Relaxed structures: NbW on amorphous HfSiO4

The learned potential PET-MAD made the oxide and the electrode by melting and quenching. DFT then relaxed the atoms toward forces of 0.1 eV/Å.

A periodic stack of oxide and electrode (Hf19Nb36O76Si19W36), relaxed in r2SCAN:
186
Lattice="10.5 0 0 0 10.5 0 0 0 27.3247" pbc="T T T"
O 7.131 7.262 0.048
Si 10.292 1.922 0.244
O 6.881 2.689 0.374
O 5.714 9.491 0.372
O 1.277 1.247 0.508
O 2.274 9.222 0.509
O 4.089 6.881 1.018
Si 6.917 8.557 0.995
Hf 5.829 1.093 1.053
O 8.421 9.195 1.097
Hf 10.184 8.175 1.191
O 9.399 1.63 1.521
O 3.83 1.062 1.595
O 6.008 5.241 1.654
O 0.472 6.445 1.805
O 3.477 4.411 1.945
Si 4.479 5.691 2.002
Hf 2.11 10.468 2.086
Hf 7.207 3.848 2.235
O 7.064 0.53 2.399
O 9.096 4.528 2.411
O 0.197 9.696 2.356
O 6.477 8.106 2.491
O 5.622 2.58 2.552
O 8.857 7.1 2.737
Hf 3.733 2.695 2.842
Si 9.932 5.811 2.891
Hf 8.936 0.236 3.018
O 2.861 9.211 3.37
O 4.357 6.202 3.536
O 2.051 1.468 3.563
Si 7.647 7.863 3.59
O 8.312 9.19 4.126
O 6.862 4.338 4.174
O 10.496 5.776 4.411
O 9.606 1.052 4.692
O 3.953 2.446 4.825
O 7.104 6.925 4.752
Si 2.787 8.997 4.958
Si 2.681 1.504 5.11
Si 4.076 6.454 5.072
Si 6.713 5.455 5.297
O 4.043 8.045 5.396
O 1.408 8.273 5.408
O 2.923 10.48 5.641
O 2.744 5.742 5.694
O 5.202 5.675 5.944
Hf 0.93 6.481 6.026
O 1.658 2.258 6.106
Hf 10.218 1.712 6.422
O 9.437 3.465 6.382
O 7.554 5.25 6.622
Si 8.855 4.641 7.287
O 9.979 5.838 7.396
Nb 3.559 5.422 7.929
Nb 2.646 2.644 8.09
Nb 4.776 0.998 8.473
Nb 5.31 8.535 8.592
O 8.303 4.119 8.729
W 2.563 10.181 8.687
Nb 8.097 10.377 8.787
Nb 0.115 8.819 9.121
W 0.299 0.971 9.177
Nb 0.711 5.96 9.159
W 2.844 7.544 9.249
W 8.644 2.356 9.7
W 1.025 3.408 9.835
Nb 5.45 3.463 10.007
W 3.228 4.801 10.423
W 6.345 0.791 10.523
Nb 7.915 5.301 10.525
W 5.268 6.505 10.476
Nb 3.001 1.638 10.805
W 4.458 9.356 10.784
Nb 7.216 8.386 10.897
W 1.529 9.744 11.154
W 9.003 10.362 11.338
Nb 9.838 7.544 11.499
W 10.365 4.904 11.681
W 0.122 1.888 11.863
Nb 2.423 7.094 11.925
W 7.818 2.845 12.068
Nb 4.901 2.374 12.604
W 5.17 5.047 12.767
Nb 2.252 4.223 12.904
W 5.418 7.643 12.96
W 6.426 0.07 13.093
W 7.808 5.795 13.188
Nb 3.583 9.746 13.187
W 0.624 9.331 13.547
W 2.027 1.504 13.571
W 8.255 8.577 13.654
W 9.079 0.76 13.907
Nb 9.836 3.45 13.947
Nb 0.041 6.502 14.146
Nb 6.87 2.993 14.521
Nb 3.172 6.766 14.679
Nb 4.346 1.262 15.103
W 4.22 4.25 15.268
W 5.236 8.778 15.32
Nb 1.476 4.046 15.529
Nb 6.225 6.05 15.453
W 2.494 9.495 15.631
Nb 7.091 0.08 15.746
W 0.972 1.203 15.948
W 9.022 4.93 16.022
W 8.348 7.55 16.074
Nb 10.009 9.546 16.133
W 8.984 2.054 16.243
W 0.945 6.732 16.696
W 5.922 2.582 17.079
W 3.82 7.297 17.229
W 2.953 1.82 17.533
W 4.79 10.25 17.506
W 3.133 4.499 17.948
Nb 5.722 5.179 17.946
Nb 0.478 3.842 18.044
Nb 6.548 8.327 18.056
Nb 2.076 9.416 18.127
W 8.217 3.306 18.176
Nb 9.098 6.204 18.288
Nb 7.69 0.587 18.359
Nb 0.089 0.93 18.575
Nb 9.988 8.611 18.77
Nb 1.989 6.547 19.073
O 7.15 6.198 19.177
Nb 4.727 2.111 19.36
Nb 1.897 2.455 19.93
O 6.227 8.296 20.263
Si 6.821 6.838 20.637
Hf 8.819 2.103 20.764
O 0.163 1.187 20.869
Hf 6.555 10.199 20.9
O 4.679 0.507 21.035
Hf 4.189 4.846 21.076
O 2.558 6.19 21.086
O 10.329 8.763 21.149
O 5.293 3.138 21.264
O 5.743 5.961 21.367
O 8.204 6.937 21.432
O 7.942 3.721 21.61
O 0.046 6.086 21.626
Si 9.677 7.41 21.785
O 7.21 1.413 21.955
O 2.668 9.588 22.035
Si 3.583 0.416 22.221
Si 6.633 2.96 22.197
O 1.542 3.994 22.18
Si 1.491 5.62 22.17
O 2.324 1.494 22.337
Hf 0.819 10.259 22.276
O 7.631 9.338 22.412
O 3.961 5.057 23.054
O 9.614 7.827 23.404
O 4.443 0.568 23.608
O 10.258 1.127 23.58
O 1.676 6.313 23.626
O 6.196 3.264 23.689
Si 8.165 8.674 23.743
Hf 1.389 2.879 23.89
O 1.074 9.415 24.331
O 7.328 7.497 24.4
O 10.185 3.703 24.469
Si 9.174 0.845 24.792
Hf 3.558 5.546 24.848
O 8.632 9.816 24.782
Hf 0.658 7.416 25.02
Si 3.937 0.82 25.124
O 2.382 1.387 25.095
O 7.985 1.83 25.064
O 2.391 4.003 25.104
O 4.899 7.206 25.496
Hf 6.492 3.028 25.624
Si 9.636 4.417 25.804
O 7.978 4.583 25.82
O 5.296 4.731 25.757
Hf 6.676 6.295 25.774
O 3.548 9.908 25.817
O 10.127 5.955 25.911
O 2.424 7.139 25.928
O 5.035 1.568 26.049
O 10.118 0.939 26.172
Hf 1.454 10.253 26.175
O 0.13 8.636 26.623
Hf 3.906 8.18 26.923
O 10.121 3.446 27.048

A periodic stack of oxide and electrode (Hf19Nb36O76Si19W36), relaxed in r2SCAN:
186
Lattice="10.5 0 0 0 10.5 0 0 0 27.1912" pbc="T T T"
Hf 9.731 4.331 0.024
O 1.557 4.378 0.222
O 2.235 10.051 0.189
O 4.078 4.793 0.331
O 1.477 7.162 0.614
O 8.692 0.709 0.699
Hf 5.434 8.708 0.713
O 4.965 0.213 0.799
O 3.305 2.3 0.968
Si 2.889 3.874 1.028
O 7.293 8.389 1.028
Hf 0.976 8.993 1.311
O 9.985 2.814 1.574
Hf 8.507 6.97 1.601
Si 9.642 1.27 1.892
O 9.563 5.166 1.988
O 5.658 3.403 2.128
O 6.887 5.894 2.09
O 0.445 0.376 2.186
O 4.574 8.025 2.318
Hf 4.985 1.566 2.397
O 2.696 4.213 2.593
O 9.82 8.216 2.736
Si 6.39 4.614 2.943
O 2.316 9.218 3.075
O 8.931 1.488 3.386
O 3.444 1.325 3.474
Hf 9.607 3.801 3.487
Si 3.662 8.412 3.544
O 6.401 0.916 3.611
O 7.685 3.962 3.648
O 1.042 2.574 4.029
Si 1.955 3.958 3.993
Hf 1.715 0.551 4.111
O 5.335 5.122 4.096
O 0.777 5.064 4.22
Si 9.602 8.764 4.304
O 8.179 9.595 4.333
Si 7.803 0.684 4.351
O 3.224 7.111 4.432
O 4.534 9.357 4.532
O 0.211 9.824 4.782
O 3.064 4.037 5.145
O 9.519 7.419 5.225
Si 4.6 4.502 5.382
O 9.439 4.113 5.583
O 2.688 0.183 5.848
O 7.892 1.286 5.886
O 5.41 3.26 5.943
Si 3.278 6.964 6.033
Si 4.016 9.805 6.007
Hf 10.352 5.845 6.08
O 4.377 5.783 6.468
O 1.792 6.551 6.536
O 3.714 8.354 6.755
O 5.302 10.47 6.762
Hf 6.062 1.897 7.186
Nb 8.869 3.244 7.341
Nb 8.927 0.268 7.789
Nb 6.535 9.395 8.203
W 9.365 8.163 8.586
Nb 1.59 6.6 8.667
Nb 7.069 6.741 8.676
Nb 4.501 5.387 8.885
W 9.745 5.39 8.952
W 2.035 4.126 9.333
W 7.31 4.117 9.327
W 10.156 2.757 9.59
W 4.849 2.904 9.614
Nb 2.417 1.48 9.71
Nb 7.668 1.43 9.768
W 10.463 0.09 10.137
Nb 5.175 0.162 10.107
Nb 2.696 9.227 10.311
W 7.999 9.255 10.485
W 0.294 7.929 10.746
W 5.544 7.954 10.708
W 3.141 6.637 10.994
W 8.347 6.617 11.091
W 5.95 5.322 11.334
Nb 0.645 5.298 11.386
W 8.746 3.948 11.683
Nb 3.497 3.986 11.658
Nb 1.028 2.603 11.95
Nb 6.327 2.64 11.961
Nb 3.823 1.227 12.235
W 9.126 1.285 12.254
W 1.388 10.436 12.517
Nb 6.668 10.419 12.57
Nb 4.205 9.102 12.847
Nb 9.445 9.117 12.858
Nb 1.748 7.783 13.144
W 7.009 7.777 13.184
Nb 4.571 6.478 13.467
W 9.794 6.458 13.526
Nb 2.078 5.117 13.814
Nb 7.385 5.175 13.802
Nb 4.928 3.813 14.084
W 10.14 3.788 14.123
Nb 2.422 2.415 14.404
Nb 7.745 2.473 14.397
W 0.007 1.092 14.631
Nb 5.255 1.099 14.685
W 2.797 10.258 14.97
W 8.079 10.287 14.988
W 5.627 8.919 15.285
W 0.391 8.954 15.263
W 3.198 7.635 15.6
W 8.432 7.637 15.576
W 0.717 6.292 15.894
W 6.039 6.301 15.992
Nb 3.563 4.929 16.221
W 8.799 4.999 16.229
W 1.076 3.599 16.516
W 6.401 3.611 16.47
Nb 9.153 2.308 16.85
Nb 3.905 2.24 16.89
W 1.415 0.873 17.009
W 6.648 0.884 16.974
W 9.549 10.147 17.186
W 4.231 10.07 17.28
W 1.81 8.817 17.547
Nb 7.015 8.889 17.671
Nb 9.921 7.541 17.949
Nb 4.56 7.504 17.976
Nb 2.148 6.119 18.326
Nb 4.888 4.619 18.436
Nb 10.295 4.887 18.609
Nb 2.363 3.377 18.852
O 8.748 9.18 18.979
O 10.225 0.604 20.177
Si 9.505 9.651 20.369
O 9.729 5.578 20.614
O 0.086 8.482 20.592
O 4.431 2.717 21.027
O 9.736 3.044 20.999
Hf 0.955 6.827 21.024
O 1.768 2.212 21.075
Si 0.153 1.728 21.277
O 7.343 4.285 21.261
Si 8.936 4.409 21.477
O 8.461 9.625 21.567
Si 3.246 1.98 21.847
O 3.384 0.404 22.153
Hf 5.632 3.941 22.24
O 2.352 7.913 22.34
O 4.522 5.493 22.409
O 10.395 0.997 22.686
O 1.205 5.576 22.801
O 9.226 4.718 23.036
O 3.454 2.79 23.282
Hf 3.071 6.337 23.443
Hf 8.357 9.306 23.477
Hf 3.093 9.503 23.483
O 6.725 0.048 23.641
O 7.079 7.792 23.599
O 0.727 3.185 23.778
Si 0.172 4.678 23.772
O 4.435 7.907 24.008
O 6.262 3.764 24.058
O 9.789 8.099 24.148
O 1.667 10.274 24.482
Hf 0.401 1.364 24.579
Si 5.925 7.634 24.694
Si 3.249 3.174 24.86
O 3.101 4.803 24.914
O 4.423 0.136 25.026
Si 6.065 0.043 25.072
O 9.153 0.159 25.072
O 1.992 7.17 25.093
O 10.492 5.231 25.288
O 5.959 6.21 25.446
O 2.163 2.142 25.552
O 6.218 8.979 25.711
O 4.539 2.776 25.772
Hf 0.012 7.417 25.796
O 6.913 1.069 26.05
Hf 6.019 4.284 25.955
O 9.63 2.324 26.059
Si 8.547 1.084 26.301
Hf 3.399 0.887 26.719
Hf 2.845 6.267 26.735
O 7.745 4.015 26.807
O 4.216 7.617 26.834
O 9.176 6.371 27.011
O 10.163 8.895 27.066

A periodic stack of oxide and electrode (Hf19Nb36O76Si19W36), relaxed in r2SCAN:
186
Lattice="10.5 0 0 0 10.5 0 0 0 27.1336" pbc="T T T"
O 3.707 6.266 0.185
O 5.448 10.097 0.215
O 9.946 2.488 0.505
Hf 1.293 3.073 0.482
Hf 10.306 6.415 0.468
O 8.023 9.686 0.664
O 1.238 7.814 0.792
Si 2.092 9.184 0.812
O 8.932 7.225 1.549
O 5.735 7.684 1.496
Si 5.133 9.209 1.541
O 1.246 10.428 1.466
O 3.514 9.058 1.672
Hf 4.572 6.177 1.897
O 7.624 3.09 1.983
O 0.261 4.999 1.988
O 2.316 2.85 2.148
O 4.776 3.959 2.328
Hf 8.19 8.772 2.488
O 6.12 9.786 2.695
Si 6.393 3.807 2.754
O 6.575 5.435 2.915
Si 0.55 0.066 2.954
O 4.509 1.541 3.026
Si 3.63 2.862 3.005
O 9.914 9.443 3.097
O 10.359 1.5 3.295
O 3.358 6.562 3.376
Si 0.047 5.248 3.564
Hf 8.694 2.269 4.02
O 8.953 5.137 3.955
O 0.762 6.634 4.02
O 1.811 10.358 3.961
O 7.778 0.613 4.119
O 7.656 7.563 4.058
O 6.547 3.034 4.166
Si 7.553 5.999 4.219
Hf 5.746 0.631 4.261
O 3.298 3.37 4.521
O 0.709 4.064 4.514
Si 2.284 6.8 4.587
O 4.406 9.755 4.692
Si 2.844 9.771 5.032
O 2.429 8.215 5.349
Si 2.078 4.038 5.414
O 6.859 5.38 5.537
O 2.486 5.598 5.686
O 8.513 2.766 5.957
O 5.495 1.644 6.056
Hf 6.471 3.557 6.319
O 2.737 0.233 6.361
O 2.02 3.145 6.765
Hf 3.777 2.018 7.13
O 4.731 3.86 7.277
Nb 8.992 3.104 7.959
Nb 2.935 9.736 8.171
W 5.451 9.294 8.724
Nb 3.606 6.947 8.85
Nb 1.106 3.025 8.931
Nb 7.666 5.32 8.851
Nb 10.219 5.819 8.919
Nb 4.553 4.198 9.42
Nb 0.577 8.493 9.486
Nb 6.809 2.309 9.582
W 8.116 8.556 9.677
Nb 9.165 0.76 9.828
W 3.824 1.082 9.8
W 1.289 0.493 10.234
W 5.849 7.275 10.305
Nb 1.703 5.942 10.695
W 3.135 8.598 10.728
Nb 9.775 3.68 10.931
W 5.843 10.399 10.978
W 8.916 6.562 11.137
W 6.702 4.561 11.181
Nb 2.197 3.189 11.397
W 4.277 5.811 11.837
Nb 4.742 2.553 11.933
Nb 0.248 8.738 12.103
W 7.878 9.262 12.125
Nb 7.582 1.923 12.177
W 10.303 1.108 12.273
Nb 2.824 0.149 12.585
W 5.076 8.633 12.769
W 6.813 6.647 13.007
W 0.474 5.901 13.126
W 8.519 4.678 13.184
W 2.592 7.479 13.233
W 2.957 4.574 13.767
W 0.606 3.283 13.867
W 5.771 3.934 13.902
Nb 5.903 0.714 14.087
Nb 9.078 7.365 14.272
Nb 8.863 10.331 14.368
W 4.667 6.682 14.619
W 0.967 0.808 14.67
Nb 3.487 2.044 14.905
Nb 8.244 2.598 14.87
W 3.707 9.664 14.862
Nb 1.009 8.65 14.991
Nb 6.782 8.575 15.229
W 9.852 4.69 15.683
Nb 7.06 5.405 15.722
W 1.482 6.074 15.797
W 4.153 4.695 16.257
W 5.852 2.636 16.376
W 1.799 3.409 16.543
W 3.294 7.777 16.631
W 9.736 9.472 16.742
W 7.66 0.812 16.803
W 2.204 0.322 16.935
Nb 10.222 1.812 16.878
W 9.091 6.853 17.065
Nb 4.924 10.381 17.085
W 5.677 6.925 17.521
Nb 8.253 3.697 17.843
Nb 3.657 2.436 18.105
Nb 0.966 8.007 18.106
Nb 7.384 8.994 18.08
W 2.935 5.752 18.258
Nb 0.396 4.79 18.465
W 5.819 4.36 18.587
Nb 6.247 1.559 18.951
Nb 4.337 8.265 19.235
Nb 7.71 6.495 19.298
O 7.477 8.557 20.073
O 0.452 8.571 20.238
Nb 4.79 5.961 20.252
Si 0.386 6.791 20.397
O 0.399 4.832 20.684
O 9.26 6.668 20.908
O 6.333 0.26 21.017
O 9.066 10.4 21.005
Si 7.639 9.664 21.221
O 3.746 1.024 21.274
Hf 8.886 4.693 21.398
O 4.278 8.968 21.379
Si 10.485 9.676 21.37
O 1.168 0.278 21.471
O 1.94 2.833 21.67
Si 4.857 10.438 21.703
O 1.453 6.816 21.783
Si 2.288 1.321 21.943
O 3.628 5.181 22.108
O 9.547 3.063 22.301
Hf 1.64 4.658 22.389
Hf 3.528 7.329 22.595
O 7.375 8.976 22.625
O 5.482 6.726 22.652
O 10.198 8.861 22.736
Hf 5.582 4.555 22.914
O 5.891 2.657 23.047
O 7.581 4.965 22.963
O 10.24 5.559 23.263
O 5.028 10.464 23.335
O 8.183 1.101 23.484
O 2.527 1.135 23.629
O 2.203 8.839 23.55
Si 9.233 2.279 23.664
Hf 0.589 7.462 23.759
Hf 6.391 8.048 24.028
O 2.327 6.296 24.097
O 0.113 1.629 24.173
O 1.871 3.69 24.243
Hf 6.401 1.19 24.281
O 4.415 8.171 24.474
Si 1.568 2.137 24.604
Hf 3.366 9.862 24.725
O 4.671 4.479 24.823
Hf 8.786 5.44 24.775
O 8.681 3.3 24.868
O 7.323 6.703 24.996
O 6.758 9.68 25.253
O 4.823 1.797 25.451
O 10.145 6.974 25.476
Hf 2.898 5.302 25.804
O 1.783 1.806 26.136
Si 4.856 3.293 26.05
O 7.36 1.308 26.298
O 2.523 9.544 26.417
O 1.175 4.884 26.7
O 3.477 3.622 26.838
O 6.191 3.696 26.838
O 8.855 5.019 26.769
Si 6.987 10.276 26.765
Hf 8.197 3.11 27.038

A periodic stack of oxide and electrode (Hf19Nb36O76Si19W36), relaxed in r2SCAN:
186
Lattice="10.5 0 0 0 10.5 0 0 0 26.2461" pbc="T T T"
O 9.12 2.087 0.035
Hf 8.461 8.302 0.004
Si 5.896 6.718 0.099
Si 0.132 1.693 0.485
O 6.431 2.269 0.578
O 0.368 0.096 0.651
O 3.639 3.308 0.82
O 1.462 4.65 0.766
O 9.427 6.429 0.807
O 3.438 10.067 0.884
Hf 4.593 1.498 1.024
Si 7.937 2.513 1.074
Hf 0.794 6.417 1.522
O 8.151 4.008 1.586
O 6.586 6.848 1.622
O 9.463 8.748 1.728
O 0.468 2.379 1.947
O 1.571 8.536 1.938
Si 0.256 9.637 1.951
Si 3.185 9.073 2.173
O 5.675 0.445 2.333
Hf 2.23 3.576 2.344
O 4.227 7.877 2.324
O 8.249 1.471 2.368
Hf 8.345 5.76 2.425
O 3.239 1.889 2.821
O 2.344 5.78 2.839
Si 6.861 1.067 3.192
O 10.179 5.722 3.21
O 0.313 10.492 3.287
Hf 5.691 7.307 3.608
O 3.149 9.869 3.565
O 6.431 2.51 3.803
O 7.85 7.509 3.805
O 6.947 5.098 3.908
Hf 10.305 1.798 3.999
O 3.507 4.07 4.081
O 1.105 3.357 4.206
O 7.349 0.001 4.258
Si 3.004 5.606 4.344
O 8.934 3.37 4.553
Si 7.272 3.67 4.6
O 4.342 6.396 4.681
O 5.328 8.879 4.729
Hf 3.033 2.265 4.919
O 10.311 8.298 4.875
Si 4.059 9.829 4.928
Si 8.828 7.717 5.089
O 4.468 0.873 5.327
O 1.402 1.175 5.366
O 1.822 5.837 5.445
O 9.459 0.577 5.54
Hf 10.491 4.815 5.483
Si 7.964 10.457 5.741
O 8.972 6.263 5.815
Hf 0.845 9.751 5.82
O 2.914 9.342 5.993
O 6.908 3.428 6.147
O 8.048 8.828 6.084
O 3.501 3.079 6.734
O 7.007 0.729 6.76
O 0.422 3.366 6.916
Hf 5.439 2.234 7.071
Nb 1.315 6.894 7.415
Nb 8.742 3.198 7.638
Nb 8.621 5.78 7.913
Nb 1.813 2.031 7.978
Nb 3.331 9.415 8.159
Nb 7.778 8.339 8.3
Nb 5.578 6.542 8.416
W 0.764 4.737 8.552
Nb 10.386 9.747 8.667
Nb 3.491 4.2 8.799
Nb 7.127 0.768 8.964
Nb 4.253 1.198 9.588
Nb 6.549 3.825 9.595
W 2.597 7.324 9.588
W 9.651 1.728 9.727
W 5.383 8.729 9.893
Nb 10.272 7.262 10.061
W 1.88 10.229 10.163
Nb 9.388 4.402 10.408
W 7.599 6.694 10.478
W 1.601 2.541 10.556
W 7.99 9.653 10.736
W 4.969 6.008 10.831
Nb 1.935 5.324 11.364
Nb 4.337 3.309 11.513
W 5.587 0.268 11.612
W 7.551 2.145 11.63
Nb 10.34 0.212 11.812
Nb 3.738 8.162 12.086
W 1.074 8.421 12.434
Nb 7.144 4.83 12.486
Nb 2.836 0.748 12.559
W 8.862 8.105 12.583
Nb 10.227 2.981 12.67
W 6.33 7.996 12.714
W 9.99 5.8 12.88
W 4.511 5.332 13.304
W 2.338 3.4 13.543
Nb 8.034 0.318 13.558
W 5.534 2.388 13.695
W 2.114 6.579 13.927
Nb 5.045 10.067 14.05
W 0.607 0.748 14.321
W 8.501 3.346 14.715
W 2.54 9.246 14.694
W 8.055 6.27 14.777
Nb 10.311 8.421 14.925
Nb 4.734 7.223 15.204
W 3.351 1.567 15.348
W 7.355 8.838 15.309
W 0.27 5.545 15.457
W 6.552 1.173 15.725
W 3.115 4.635 15.693
W 0.357 2.975 15.842
Nb 6.116 4.451 15.845
W 9.271 0.391 16.417
W 4.535 9.633 16.631
W 1.45 0.266 16.727
Nb 2.171 7.494 16.719
W 6.738 7.117 17.111
W 8.867 5.084 17.212
W 9.37 7.638 17.233
Nb 5.075 2.48 17.457
Nb 8.111 2.538 17.468
W 2.432 2.966 17.648
Nb 4.069 5.529 17.879
Nb 6.987 9.824 17.862
Nb 1.005 5.409 18.131
Nb 3.295 0.576 18.5
Nb 0.092 2.51 18.627
Nb 6.672 4.874 18.593
Nb 4.733 8.002 18.588
Si 9.564 10.269 18.817
O 6.515 2.705 19.039
O 10.124 8.63 19.113
O 8.067 10.116 19.828
O 10.373 0.675 20.055
O 0.55 6.341 20.298
Hf 2.814 3.181 20.355
O 2.805 1.071 20.544
Si 0.168 7.914 20.497
Si 6.134 2.587 20.617
O 0.764 3.368 20.727
O 4.693 3.132 20.975
O 6.031 8.99 21.026
O 6.284 1.079 21.135
O 1.331 8.87 21.13
Si 7.144 10.206 21.159
O 7.219 3.62 21.269
Hf 1.274 0.309 21.412
O 9.413 8.022 21.524
O 2.729 4.985 21.716
Hf 0.487 4.921 21.963
O 4.397 7.186 22.015
Si 5.663 8.153 22.383
Si 3.92 5.714 22.575
O 7.742 10.203 22.668
O 8.936 5.242 22.779
O 6.93 7.265 22.818
O 5.236 4.907 23.035
O 1.583 1.278 23.139
Hf 7.108 4.24 23.079
Hf 8.896 7.242 23.189
O 0.675 6.665 23.276
O 0.609 3.722 23.52
O 5.282 9.318 23.522
O 7.08 2.479 23.903
O 3.126 6.136 23.986
Si 1.589 2.585 24.097
O 2.359 8.7 24.203
Hf 6.7 0.521 24.25
Si 1.823 7.181 24.299
O 2.999 3.358 24.373
O 9.593 8.264 24.738
Hf 3.971 9.393 25.153
O 4.842 0.721 25.29
O 7.25 6.84 25.441
O 1.161 2.114 25.595
Hf 3.12 4.779 25.736
O 7.523 9.985 25.654
O 1.744 6.763 25.872
O 4.97 8.003 25.98
O 4.957 5.44 26.146

A periodic stack of oxide and electrode (Hf19Nb36O76Si19W36), relaxed in r2SCAN:
186
Lattice="10.5 0 0 0 10.5 0 0 0 27.4785" pbc="T T T"
O 9.834 7.226 0.044
Hf 8.017 5.508 0.191
O 1.069 9.565 0.309
O 9.57 2.212 0.402
O 6.601 4.18 0.482
O 3.916 7.97 0.475
Si 5.299 3.303 0.823
O 3.931 4.268 1.078
O 9.02 9.986 1.433
Hf 0.517 6.253 1.626
O 7.188 6.752 1.66
O 2.622 6.177 1.832
Hf 7.467 8.702 1.882
O 5.659 9.396 1.92
Si 1.38 9.561 1.914
O 9.311 5.208 2.023
Si 4.24 8.601 1.987
Hf 9.476 1.35 2.133
O 5.365 2.383 2.127
O 1.359 4.087 2.327
Si 2.882 4.65 2.348
O 0.581 8.216 2.393
O 2.93 9.481 2.356
O 0.771 0.391 2.639
O 7.674 1.436 2.894
O 4.462 7.445 3.08
Si 6.466 2.43 3.338
O 6.966 3.968 3.361
Hf 7.625 5.781 3.642
O 8.462 7.944 3.588
O 0.651 6.198 3.704
O 3.552 4.467 3.795
O 10.161 2.262 3.895
Hf 0.038 4.27 4.033
Hf 10.295 7.844 4.49
O 5.783 1.981 4.714
O 2.735 1.703 4.81
Hf 0.972 0.939 4.856
O 8.994 5.111 4.943
O 6.341 6.388 4.952
Hf 4.693 7.353 5.028
O 4.91 9.375 5.019
O 0.716 9.488 4.97
Si 2.933 4.715 5.324
O 1.405 4.189 5.424
O 3.128 6.271 5.636
Hf 4.314 1.85 5.979
O 3.87 3.829 6.329
O 10.18 7.062 6.3
Si 4.655 9.657 6.577
O 0.277 1.279 6.718
O 3.371 0.109 6.838
O 4.541 8.137 7.147
O 5.823 0.16 7.195
Nb 9.562 5.252 7.441
Nb 9.309 2.236 8.092
Nb 0.051 8.023 8.066
Si 0.676 0.401 8.253
Nb 4.502 3.914 8.399
W 5.75 1.753 8.719
W 7.308 4.169 8.826
Nb 3.131 7.503 8.761
Nb 6.445 9.292 8.881
Nb 3.135 0.291 9.087
W 1.499 3.387 9.142
W 8.303 6.931 9.084
W 9.177 9.858 9.358
W 0.913 5.944 9.543
W 5.902 6.3 9.846
Nb 9.498 4.219 10.331
W 1.339 9.152 10.257
Nb 8.005 1.455 10.362
W 3.547 5.294 10.391
W 0.524 1.582 10.586
W 5.349 0.397 10.873
W 4.237 8.353 10.871
Nb 3.206 2.425 10.976
Nb 6.006 3.486 11.246
Nb 9.845 7.428 11.186
W 7.28 8.757 11.236
W 7.716 5.699 11.635
W 2.175 6.89 11.831
W 1.102 4.207 12.045
Nb 9.783 10.366 12.124
W 2.737 10.132 12.263
Nb 5.628 6.544 12.748
Nb 9.327 2.76 12.811
W 7.359 0.984 12.973
W 4.564 1.7 13.112
Nb 3.362 4.402 13.188
W 5.553 9.541 13.152
W 0.507 8.367 13.357
W 1.644 1.61 13.554
W 8.147 8.488 13.63
Nb 9.554 5.604 13.658
W 3.516 7.886 13.814
W 6.304 3.683 13.96
W 1.481 6.382 14.864
Nb 9.707 0.584 15.032
W 0.718 3.415 15.078
Nb 4.598 5.655 15.245
Nb 3.856 10.329 15.297
Nb 6.326 0.942 15.414
Nb 3.723 2.767 15.462
W 8.257 3.049 15.465
Nb 6.077 8.144 15.515
Nb 1.49 9.31 15.52
W 7.425 5.738 15.601
W 9.588 7.905 15.748
W 3.502 7.678 16.622
Nb 9.903 5.128 16.663
W 2.586 4.812 16.807
Nb 1.731 1.474 16.863
W 5.78 3.69 16.865
W 8.002 9.762 16.891
Nb 9.673 2.039 17.553
Nb 1.033 7.122 17.596
W 4.56 1.172 17.689
W 5.54 9.31 17.824
Nb 5.322 6.211 18.002
Nb 8.065 7.266 17.958
Nb 7.124 1.48 18.085
Nb 2.693 9.602 18.102
Nb 10.372 9.868 18.078
Nb 7.796 4.342 18.273
Nb 0.899 3.925 18.442
Nb 3.606 3.151 18.716
O 8.491 7.461 20.075
O 4.896 6.22 20.186
O 10.147 9.559 20.305
O 7.627 4.46 20.496
Hf 6.85 6.325 20.574
O 3.491 3.259 21.015
Si 9.306 8.416 21.091
O 1.249 1.895 21.236
Hf 3.496 5.269 21.195
Hf 10.116 0.865 21.325
O 3.677 0.655 21.566
O 1.699 5.855 21.592
Si 2.765 1.962 21.717
O 8.871 2.317 21.667
Si 8.515 3.873 21.753
O 9.825 4.816 21.801
O 10.212 7.477 22.023
O 8.281 9.294 22.036
Si 0.281 6 22.353
O 6.968 7.097 22.389
O 5.729 9.369 22.828
O 4.372 5.474 22.959
Si 7.126 8.581 22.978
O 6.306 1.754 23.063
O 7.584 4.098 23.065
O 0.075 10.451 23.075
Hf 4.837 0.522 23.175
O 2.844 2.138 23.368
O 0.397 5.889 23.947
Si 6.799 3.003 23.974
O 5.421 3.651 24.524
Si 4.342 4.856 24.462
O 7.579 8.59 24.538
O 0.538 2.902 24.637
O 2.772 4.371 24.636
Si 0.451 9.967 24.562
Si 2.132 2.892 24.651
O 2.049 9.895 24.802
O 4.476 0.531 25.146
O 7.801 2.521 25.151
O 10.382 8.496 25.212
O 10.089 0.389 25.689
O 5.257 8.475 25.724
O 4.546 5.683 25.828
Hf 0.383 6.489 25.788
Si 6.813 8.118 25.909
O 2.604 2.19 26.025
Hf 9.563 2.718 25.963
O 2.288 7.376 25.973
Hf 3.424 9.142 26.128
O 7.189 6.586 26.251
Si 3.928 1.365 26.449
O 9.429 4.727 26.352
O 5.014 2.383 27.021
Hf 9.706 9.351 27.041
O 7.595 8.932 27.148
O 1.355 5.468 27.274
Hf 3.277 6.151 27.262
O 3.551 0.149 27.414
